Relaxed crystal structures

Na2RuTeO6 (R3), relaxed in r2SCAN:
{"group": "R3", "cell": {"a": 5.27, "c": 15.741}, "sites": [["Na", "3a", 0, 0, 0], ["Na", "3a", 0, 0, 0.2796], ["Ru", "3a", 0, 0, 0.4748], ["Te", "3a", 0, 0, 0.8007], ["O", "9b", 0.0003, 0.3854, 0.0677], ["O", "9b", 0.0583, 0.7108, 0.5412]]}

Na2MnTeO6 (R3), relaxed in r2SCAN:
{"group": "R3", "cell": {"a": 5.109, "c": 15.843}, "sites": [["Na", "3a", 0, 0, 0], ["Na", "3a", 0, 0, 0.2826], ["Mn", "3a", 0, 0, 0.4772], ["Te", "3a", 0, 0, 0.8027], ["O", "9b", 0.0105, 0.3884, 0.0716], ["O", "9b", 0.052, 0.7151, 0.5412]]}

Sr2NiTeO6 (Fm-3m), relaxed in r2SCAN:
{"group": "Fm-3m", "cell": {"a": 7.905}, "sites": [["Sr", "8c", 0.25, 0.25, 0.25], ["Ni", "4a", 0, 0, 0], ["Te", "4b", 0.5, 0.5, 0.5], ["O", "24e", 0.2576, 0, 0]]}

NaRuTeO6 (R3), relaxed in r2SCAN:
{"group": "R3", "cell": {"a": 5.282, "c": 12.991}, "sites": [["Na", "3a", 0, 0, 0.245], ["Ru", "3a", 0, 0, -0.006], ["Te", "3a", 0, 0, 0.4933], ["O", "9b", 0.0759, 0.3361, 0.0765], ["O", "9b", -0.0814, -0.336, -0.0903]]}

Pb2PdTeO6 (R-3), relaxed in r2SCAN:
{"group": "R-3", "cell": {"a": 5.887, "c": 13.655}, "sites": [["Pb", "6c", 0, 0, 0.2566], ["Pd", "3a", 0, 0, 0], ["Te", "3b", 0, 0, 0.5], ["O", "18f", 0.1156, 0.3703, 0.0825]]}

Ba2CoTeO6 (I4/mmm), relaxed in r2SCAN:
{"group": "I4/mmm", "cell": {"a": 5.683, "c": 8.366}, "sites": [["Ba", "4d", 0, 0.5, 0.25], ["Co", "2a", 0, 0, 0], ["Te", "2b", 0, 0, 0.5], ["O", "4e", 0, 0, 0.2695], ["O", "8h", 0.2575, 0.2575, 0]]}
